Relaxed structures: In0.9375Ga0.0625As/GaAs0.1875Sb0.8125 on In0.9375Al0.0625As(001)

Each layer is strained to the substrate's lattice, and an alloy is one quasirandom cell.

Bulk GaAs0.1875Sb0.8125, strained in its (001) plane (3 As, 16 Ga and 13 Sb atoms), relaxed in r2SCAN+rVV10:
32
Lattice="8.5701 0 0 0 8.5701 0 0 0 11.981" pbc="T T T"
Ga 0.019 4.287 0.722
Ga 4.267 4.272 0.746
Ga 0.097 0.002 0.832
Ga 4.184 0.017 0.854
As 2.123 0.021 2.279
Sb 6.443 0.014 2.27
Sb 2.126 4.274 2.272
Sb 6.445 4.265 2.273
Ga 2.057 2.055 3.749
Ga 2.135 6.526 3.665
Ga 6.53 2.117 3.849
Ga 6.43 6.444 3.77
As 0.04 2.102 5.241
Sb 4.261 2.11 5.242
Sb 0.032 6.451 5.242
Sb 4.249 6.463 5.241
Ga 0.023 4.181 6.634
Ga 0.089 0.086 6.734
Ga 4.271 4.283 6.715
Ga 4.185 0.006 6.818
As 2.122 0.019 8.207
Sb 6.439 0.018 8.209
Sb 2.128 4.269 8.211
Sb 6.448 4.268 8.213
Ga 2.124 6.526 9.629
Ga 2.14 2.046 9.651
Ga 6.444 6.45 9.737
Ga 6.425 2.122 9.762
Sb 0.034 2.109 11.232
Sb 4.247 2.109 11.233
Sb 0.035 6.465 11.232
Sb 4.25 6.464 11.231

A superlattice of the two layers (29 As, 25 Ga, 23 In and 19 Sb atoms), relaxed in r2SCAN:
96
Lattice="8.5701 0 0 0 8.5701 0 0 0 36.1536" pbc="T T T"
In 0.002 0.091 0.707
In 0.033 4.188 0.673
In 4.288 0.017 0.812
In 4.251 4.269 0.774
As 6.454 4.26 2.221
As 2.117 0.036 2.291
As 6.458 0.026 2.277
As 2.114 4.247 2.295
In 6.432 2.158 3.813
In 2.117 6.428 3.774
In 6.456 6.413 3.752
In 2.14 2.14 3.877
As 4.294 6.424 5.264
As 8.564 6.424 5.317
As 4.314 2.146 5.369
As 8.542 2.146 5.38
In 4.314 8.533 6.85
In 4.312 4.323 6.855
In 8.545 4.311 6.876
In 8.543 8.544 6.871
As 2.149 4.29 8.347
As 2.148 8.567 8.346
As 6.423 4.391 8.441
As 6.423 8.465 8.44
In 2.146 2.146 9.864
In 6.427 2.143 9.859
In 2.144 6.426 9.867
Ga 6.427 6.428 9.866
As 4.389 6.425 11.286
As 8.467 6.425 11.287
As 4.29 2.147 11.38
As 8.567 2.147 11.382
In 4.324 4.312 12.87
In 8.532 4.315 12.876
In 4.308 8.545 12.853
In 8.548 8.542 12.86
As 2.147 4.316 14.351
As 2.147 8.541 14.356
As 6.423 8.561 14.407
As 6.424 4.296 14.458
In 2.142 2.148 15.848
In 6.426 2.117 15.942
In 2.159 6.424 15.918
In 6.414 6.456 15.974
As 0.032 2.128 17.433
As 4.251 2.129 17.441
As 0.024 6.446 17.459
As 4.262 6.442 17.518
Ga 0.002 4.282 18.724
Ga 0.096 0.007 18.79
Ga 4.185 0.036 18.831
Ga 4.282 4.253 18.775
As 2.119 0.026 20.246
Sb 6.448 0.025 20.242
Sb 2.118 4.267 20.259
Sb 6.451 4.258 20.292
Ga 2.131 6.529 21.634
Ga 2.053 2.051 21.729
Ga 6.433 6.457 21.747
Ga 6.537 2.107 21.844
As 0.044 2.095 23.232
Sb 4.26 2.106 23.221
Sb 0.034 6.452 23.221
Sb 4.247 6.466 23.211
Ga 0.026 4.18 24.615
Ga 0.089 0.08 24.72
Ga 4.274 4.285 24.685
Ga 4.18 0.003 24.793
As 2.122 0.017 26.184
Sb 6.434 0.016 26.187
Sb 2.133 4.27 26.187
Sb 6.447 4.268 26.191
Ga 2.139 2.044 27.626
Ga 2.125 6.527 27.605
Ga 6.422 2.12 27.741
Ga 6.444 6.45 27.715
Sb 0.035 2.105 29.208
Sb 4.242 2.105 29.21
Sb 0.038 6.469 29.207
Sb 4.248 6.465 29.206
Ga 0.031 4.288 30.671
Ga 4.254 4.272 30.696
Ga 0.094 0.001 30.799
Ga 4.184 0.014 30.816
As 2.123 0.02 32.243
Sb 6.439 0.01 32.242
Sb 2.126 4.278 32.239
Sb 6.444 4.266 32.191
Ga 2.138 6.532 33.643
Ga 2.056 2.054 33.719
Ga 6.42 6.414 33.717
Ga 6.533 2.144 33.786
As 0.025 2.123 35.172
Sb 4.277 2.125 35.179
Sb 0.016 6.442 35.189
Sb 4.258 6.446 35.203
